Relaxed structures from a DFT study of a vacancy of As in GaAs (F-43m)

They can include metastable forms and reference structures, such as a clean host or a free molecule. Learned potentials proposed many of the starting structures, and made any amorphous part.

A periodic cell (As107Ga108, net moment 1 μB), relaxed in HSE06:
215
Lattice="0 0 -17.0037 17.0042 0 0 0 -17.0043 0" pbc="T T T"
Ga 11.35 -16.997 -17.002
Ga 2.875 -14.193 -16.976
Ga 8.499 -14.169 -16.995
Ga 0.037 -11.281 -16.99
Ga 8.487 -8.499 -16.985
Ga 11.335 -5.673 -17
Ga 5.703 -5.637 -16.969
Ga 8.518 -2.823 -16.997
Ga 0.006 -0.004 -17.001
Ga 5.68 -0.01 -16.992
As 1.62 -9.858 -15.778
As 1.419 -15.589 -15.582
As 7.093 -15.593 -15.58
As 12.768 -15.574 -15.587
As 9.921 -12.752 -15.585
As 4.277 -12.744 -15.603
As 15.616 -12.729 -15.596
As 7.065 -9.935 -15.607
As 12.756 -9.917 -15.588
As 4.282 -7.112 -15.64
As 9.919 -7.085 -15.581
As 15.611 -7.094 -15.601
As 1.428 -4.255 -15.595
As 12.762 -4.26 -15.587
As 7.108 -4.219 -15.564
As 4.254 -1.42 -15.582
As 9.937 -1.409 -15.581
As 15.591 -1.422 -15.588
Ga 0.113 -8.516 -14.278
Ga 14.178 -17.002 -14.172
Ga 0.01 -14.159 -14.17
Ga 5.677 -14.169 -14.173
Ga 11.344 -14.163 -14.167
Ga 2.844 -11.32 -14.224
Ga 8.493 -11.336 -14.18
Ga 14.187 -11.327 -14.174
Ga 5.688 -8.499 -14.186
Ga 11.337 -8.504 -14.168
Ga 2.847 -5.7 -14.211
Ga 8.511 -5.664 -14.161
Ga 14.186 -5.681 -14.175
Ga 0.009 -2.841 -14.174
Ga 5.675 -2.823 -14.154
Ga 11.348 -2.838 -14.167
Ga 2.84 -0.001 -14.165
Ga 8.512 -0.001 -14.16
As 4.257 -15.586 -12.751
As 15.594 -15.58 -12.757
As 7.088 -12.752 -12.752
As 1.432 -12.729 -12.776
As 12.764 -12.742 -12.754
As 4.26 -9.919 -12.774
As 9.917 -9.921 -12.755
As 15.647 -9.902 -12.811
As 1.437 -7.097 -12.775
As 7.092 -7.085 -12.753
As 12.761 -7.089 -12.755
As 4.257 -4.271 -12.773
As 15.593 -4.255 -12.757
As 1.422 -1.422 -12.754
As 12.76 -1.414 -12.752
As 9.926 -15.579 -12.747
As 9.929 -4.25 -12.744
As 7.092 -1.409 -12.736
Ga 2.84 -14.155 -11.352
Ga 0.008 -11.328 -11.354
Ga 14.198 -8.507 -11.361
Ga 0.009 -5.681 -11.353
Ga 0.004 -17.003 -11.341
Ga 5.67 -16.997 -11.323
Ga 8.505 -14.163 -11.329
Ga 14.173 -14.167 -11.338
Ga 5.669 -11.328 -11.344
Ga 11.338 -11.331 -11.334
Ga 2.85 -8.509 -11.349
Ga 8.505 -8.504 -11.335
Ga 5.673 -5.673 -11.338
Ga 11.343 -5.674 -11.33
Ga 2.841 -2.85 -11.347
Ga 8.506 -2.838 -11.325
Ga 14.175 -2.836 -11.338
Ga 11.339 0.001 -11.333
As 1.421 -15.575 -9.932
As 7.086 -15.574 -9.905
As 12.754 -15.582 -9.918
As 4.254 -12.745 -9.922
As 9.919 -12.742 -9.909
As 15.591 -12.742 -9.929
As 1.422 -9.916 -9.926
As 7.085 -9.917 -9.917
As 12.754 -9.909 -9.918
As 4.253 -7.088 -9.921
As 9.918 -7.089 -9.912
As 15.593 -7.088 -9.925
As 1.42 -4.26 -9.927
As 7.085 -4.26 -9.91
As 12.755 -4.25 -9.918
As 4.255 -1.428 -9.92
As 9.92 -1.414 -9.913
As 15.589 -1.414 -9.923
Ga 8.501 -17.002 -8.495
Ga 11.334 -14.167 -8.499
Ga 17.001 -14.168 -8.512
Ga 5.669 -14.148 -8.489
Ga 2.838 -11.33 -8.507
Ga 8.498 -11.327 -8.486
Ga 14.166 -11.335 -8.506
Ga 0.008 -8.502 -8.506
Ga 5.668 -8.501 -8.499
Ga 11.312 -8.507 -8.474
Ga 2.837 -5.671 -8.502
Ga 8.498 -5.681 -8.486
Ga 14.167 -5.674 -8.505
Ga 0 -2.839 -8.512
Ga 5.666 -2.846 -8.492
Ga 11.334 -2.836 -8.498
Ga 2.832 0.002 -8.518
Ga 14.168 -0.001 -8.504
As 4.258 -15.592 -7.091
As 9.915 -15.58 -7.079
As 15.583 -15.581 -7.09
As 1.419 -12.752 -7.09
As 7.077 -12.729 -7.057
As 12.744 -12.742 -7.082
As 4.249 -9.917 -7.081
As 15.585 -9.912 -7.088
As 1.415 -7.083 -7.083
As 7.072 -7.094 -7.062
As 12.748 -7.088 -7.079
As 4.249 -4.265 -7.07
As 9.916 -4.255 -7.079
As 15.581 -4.251 -7.091
As 1.414 -1.412 -7.099
As 7.085 -1.422 -7.081
As 12.75 -1.414 -7.084
As 9.862 -9.902 -7.026
Ga 11.332 -17.003 -5.664
Ga 2.82 -14.193 -5.684
Ga 8.502 -14.159 -5.659
Ga 14.16 -14.168 -5.672
Ga 11.319 -11.328 -5.66
Ga 16.99 -11.346 -5.683
Ga 2.862 -8.472 -5.67
Ga 14.167 -8.502 -5.661
Ga 11.32 -5.681 -5.659
Ga 17.002 -5.659 -5.671
Ga 2.833 -2.824 -5.68
Ga 8.499 -2.841 -5.66
Ga 14.161 -2.839 -5.669
Ga 5.672 -0.004 -5.662
Ga 16.994 -0.006 -5.679
Ga 5.683 -11.281 -5.631
Ga 8.394 -8.516 -5.556
Ga 5.66 -5.688 -5.636
As 1.415 -15.601 -4.254
As 4.294 -12.787 -4.262
As 1.406 -9.882 -4.263
As 15.59 -7.083 -4.254
As 1.4 -4.219 -4.268
As 4.253 -1.42 -4.252
As 15.574 -1.412 -4.254
As 7.09 -15.589 -4.25
As 12.741 -15.575 -4.248
As 15.583 -12.752 -4.25
As 9.896 -12.729 -4.237
As 12.746 -9.916 -4.247
As 4.243 -7.1 -4.196
As 9.898 -7.097 -4.232
As 7.078 -4.255 -4.241
As 12.745 -4.26 -4.249
As 9.919 -1.422 -4.247
As 6.895 -9.858 -4.049
Ga 2.629 -11.56 -3.04
Ga 2.803 -5.641 -2.865
Ga 5.697 -14.193 -2.794
Ga 11.321 -14.155 -2.828
Ga 16.989 -14.193 -2.849
Ga 8.449 -11.321 -2.824
Ga 14.166 -11.33 -2.831
Ga -0.001 -8.472 -2.807
Ga 11.324 -8.509 -2.818
Ga 8.462 -5.7 -2.822
Ga 14.17 -5.671 -2.831
Ga 5.663 -2.839 -2.822
Ga 11.325 -2.85 -2.828
Ga 16.993 -2.824 -2.835
Ga 2.835 -0.012 -2.833
Ga 8.508 -0.001 -2.828
Ga 14.155 0.002 -2.837
Ga 5.276 -8.556 -2.431
As 4.256 -15.609 -1.413
As 9.921 -15.586 -1.412
As 15.582 -15.592 -1.411
As 1.407 -12.787 -1.374
As 7.07 -12.744 -1.392
As 12.751 -12.745 -1.415
As 9.898 -9.919 -1.409
As 15.592 -9.917 -1.42
As 1.472 -7.1 -1.426
As 7.032 -7.112 -1.386
As 12.752 -7.088 -1.416
As 4.253 -4.262 -1.416
As 9.9 -4.271 -1.412
As 15.602 -4.265 -1.419
As 1.417 -1.42 -1.415
As 7.091 -1.42 -1.415
As 12.753 -1.428 -1.414
Ga 3.238 -8.556 -0.393
Ga 5.566 -11.243 -0.103
Ga 14.183 -14.149 0.001
Ga 11.329 -11.328 0
Ga 14.173 -8.501 -0.001
Ga 0.032 -5.688 -0.009
Ga 2.847 -2.839 -0.006
Ga 14.181 -2.846 -0.003
